Relaxed structures: P4/nmm SrHBr(001) on P42/nmc ZrO2(001)

4 cells of SrHBr(001) on 5 of ZrO2(001), with [010] along [120]; the film is strained by −4.6% and −4.6% in the plane and +7.2% along its normal. The learned potential PET-MAD placed the film on the substrate, for up to three pairs of terminations. DFT then relaxed up to 6 Å on each side of the interface, with the rest of the substrate held and the rest of the film rigid, and the same atoms of each slab alone.

The interface (24 Br, 24 H, 70 O, 24 Sr and 35 Zr atoms), relaxed in r2SCAN+rVV10:
177
Lattice="3.5958 7.1917 0 -7.1917 3.5958 0 0 0 56" pbc="T T F"
O -5.412 3.603 7.266
O -1.817 3.603 7.266
O 1.779 3.603 7.266
O -1.817 7.199 7.266
O 1.779 7.199 7.266
Zr -1.815 1.804 8.214
Zr -5.41 5.4 8.214
Zr -1.815 5.4 8.214
Zr 1.781 5.4 8.214
Zr -1.815 8.995 8.214
O -3.612 1.808 9.152
O -0.016 1.808 9.152
O -3.612 5.404 9.152
O -0.016 5.404 9.152
O -3.612 9 9.152
O -5.41 3.605 9.883
O -1.815 3.605 9.883
O 1.781 3.605 9.883
O -1.815 7.201 9.883
O 1.781 7.201 9.883
Zr -3.615 3.597 10.854
Zr -0.019 3.597 10.854
Zr -3.615 7.193 10.854
Zr -0.019 7.193 10.854
Zr 3.577 7.193 10.854
O -0.006 1.799 11.859
O -3.602 5.395 11.859
O -0.006 5.395 11.859
O -3.602 8.991 11.859
O -0.006 8.991 11.859
O -5.395 3.596 12.464
O -1.799 3.596 12.464
O 1.796 3.596 12.464
O -1.8 7.192 12.464
O 1.796 7.192 12.464
Zr -1.798 1.798 13.473
Zr -5.394 5.394 13.473
Zr -1.798 5.394 13.473
Zr 1.798 5.394 13.473
Zr -1.798 8.99 13.473
O -3.596 1.798 14.514
O 0 1.798 14.514
O -3.596 5.394 14.514
O 0 5.394 14.514
O -3.596 8.99 14.514
O -5.394 3.596 15.033
O -1.798 3.596 15.033
O 1.798 3.596 15.033
O -1.798 7.192 15.033
O 1.798 7.192 15.033
Zr 0 0 16.074
Zr -3.596 3.596 16.074
Zr 0 3.596 16.074
Zr -3.596 7.192 16.074
Zr 0 7.192 16.074
O -3.596 1.798 17.115
O 0 1.798 17.115
O -3.596 5.394 17.115
O 0 5.394 17.115
O -3.596 8.99 17.115
O -5.394 3.596 17.633
O -1.798 3.596 17.633
O 1.798 3.596 17.633
O -1.798 7.192 17.633
O 1.798 7.192 17.633
Zr -1.798 1.798 18.674
Zr -5.394 5.394 18.674
Zr -1.798 5.394 18.674
Zr 1.798 5.394 18.674
Zr -1.798 8.99 18.674
O -3.596 1.802 19.688
O 0 1.801 19.686
O -3.596 5.396 19.694
O -0.001 5.399 19.693
O -3.596 8.995 19.685
O -5.397 3.602 20.284
O -1.801 3.602 20.287
O 1.795 3.599 20.284
O -1.801 7.193 20.286
O 1.794 7.194 20.283
Zr -0.002 0.003 21.285
Zr -3.598 3.608 21.291
Zr -0.001 3.601 21.288
Zr -3.597 7.186 21.289
Zr 0 7.184 21.29
O -0.035 1.805 22.255
O -3.626 5.399 22.276
O -0.008 5.39 22.273
O -3.604 8.987 22.252
O -0.025 8.992 22.259
O -5.419 3.611 22.99
O -1.843 3.615 22.998
O 1.773 3.595 22.997
O -1.81 7.174 22.995
O 1.765 7.187 22.988
Zr -1.845 1.805 23.91
Zr -5.432 5.399 23.94
Zr 1.778 5.393 23.93
Zr -1.814 8.989 23.903
Zr -1.826 5.395 23.962
O -0.063 1.798 24.843
O -3.594 9.005 24.838
O -0.01 5.35 24.885
O -3.636 5.437 24.892
O -0.035 8.988 24.866
Br -2.611 3.497 27.676
Br -0.903 7.128 27.692
Br -6.205 5.285 27.797
Br -4.505 8.913 27.816
Sr 0.025 4.413 29.064
Sr -3.546 6.198 29.062
Sr 1.828 8.012 29.078
Sr -1.749 9.795 29.079
H -0.865 2.613 30.486
H -4.434 4.396 30.488
H -1.76 5.305 30.487
H 0.914 6.218 30.488
H -5.357 7.101 30.488
H -2.654 8 30.487
H 0.04 8.905 30.486
H -3.557 10.702 30.487
Sr -2.655 3.509 31.918
Sr -6.25 5.306 31.893
Sr -0.865 7.104 31.915
Sr -4.461 8.902 31.888
Br 0.038 4.407 33.18
Br -3.558 6.205 33.18
Br 1.836 8.003 33.18
Br -1.76 9.801 33.18
Br -2.658 3.508 35.519
Br -6.253 5.306 35.519
Br -0.86 7.104 35.519
Br -4.456 8.902 35.519
Sr 0.039 4.406 36.799
Sr -3.557 6.204 36.799
Sr 1.836 8.002 36.799
Sr -1.759 9.8 36.799
H -0.86 2.608 38.231
H -4.456 4.406 38.231
H -1.76 5.305 38.232
H 0.938 6.204 38.231
H -5.356 7.103 38.232
H -2.658 8.002 38.231
H 0.038 8.901 38.232
H -3.558 10.699 38.232
Sr -2.659 3.508 39.663
Sr -6.255 5.306 39.663
Sr -0.861 7.104 39.663
Sr -4.457 8.902 39.663
Br 0.038 4.407 40.944
Br -3.558 6.205 40.944
Br 1.836 8.003 40.944
Br -1.76 9.801 40.944
Br -2.658 3.508 43.282
Br -6.253 5.306 43.282
Br -0.86 7.104 43.282
Br -4.456 8.902 43.282
Sr 0.035 4.409 44.582
Sr -3.561 6.207 44.582
Sr 1.833 8.004 44.582
Sr -1.763 9.802 44.582
H -0.864 2.61 46.004
H -4.46 4.407 46.004
H -1.758 5.307 46.004
H 0.934 6.205 46.004
H -5.353 7.105 46.004
H -2.662 8.003 46.004
H 0.04 8.903 46.004
H -3.555 10.701 46.004
Sr -2.658 3.51 47.416
Sr -6.253 5.308 47.416
Sr -0.86 7.106 47.416
Sr -4.456 8.904 47.416
Br 0.038 4.411 48.802
Br -3.557 6.209 48.802
Br 1.836 8.007 48.802
Br -1.76 9.805 48.802

The strained slab of P4/nmm SrHBr(001) alone (24 Br, 24 H and 24 Sr atoms), relaxed in r2SCAN+rVV10:
72
Lattice="3.5958 7.1917 0 -7.1917 3.5958 0 0 0 34.56" pbc="T T F"
Br -2.661 3.508 6.745
Br -6.257 5.306 6.745
Br -0.863 7.103 6.744
Br -4.459 8.901 6.744
Sr 0.036 4.406 8.101
Sr -3.56 6.205 8.101
Sr 1.833 8.002 8.1
Sr -1.762 9.8 8.101
H -0.862 2.607 9.52
H -4.458 4.405 9.52
H -1.762 5.305 9.52
H 0.935 6.204 9.52
H -5.358 7.103 9.52
H -2.66 8.001 9.521
H 0.035 8.9 9.52
H -3.56 10.698 9.52
Sr -2.66 3.506 10.942
Sr -6.256 5.304 10.944
Sr -0.862 7.102 10.945
Sr -4.458 8.9 10.943
Br 0.037 4.404 12.226
Br -3.559 6.202 12.226
Br 1.835 8 12.226
Br -1.761 9.798 12.226
Br -2.659 3.505 14.565
Br -6.255 5.303 14.565
Br -0.861 7.101 14.565
Br -4.457 8.899 14.565
Sr 0.037 4.403 15.844
Sr -3.558 6.201 15.844
Sr 1.835 7.999 15.844
Sr -1.761 9.797 15.844
H -0.861 2.605 17.277
H -4.457 4.403 17.277
H -1.761 5.302 17.277
H 0.937 6.201 17.277
H -5.357 7.1 17.277
H -2.659 7.998 17.277
H 0.037 8.898 17.277
H -3.559 10.696 17.277
Sr -2.66 3.505 18.708
Sr -6.256 5.303 18.708
Sr -0.862 7.1 18.708
Sr -4.458 8.899 18.708
Br 0.037 4.404 19.989
Br -3.559 6.202 19.989
Br 1.835 8 19.989
Br -1.761 9.798 19.989
Br -2.659 3.505 22.328
Br -6.255 5.303 22.328
Br -0.861 7.101 22.328
Br -4.457 8.899 22.328
Sr 0.034 4.406 23.627
Sr -3.562 6.203 23.627
Sr 1.831 8.001 23.627
Sr -1.764 9.799 23.627
H -0.865 2.607 25.049
H -4.461 4.404 25.049
H -1.759 5.304 25.049
H 0.933 6.202 25.049
H -5.355 7.102 25.049
H -2.663 8 25.049
H 0.039 8.9 25.049
H -3.557 10.698 25.049
Sr -2.659 3.507 26.462
Sr -6.255 5.305 26.462
Sr -0.861 7.103 26.462
Sr -4.457 8.901 26.462
Br 0.037 4.408 27.847
Br -3.559 6.206 27.847
Br 1.835 8.004 27.847
Br -1.761 9.802 27.847
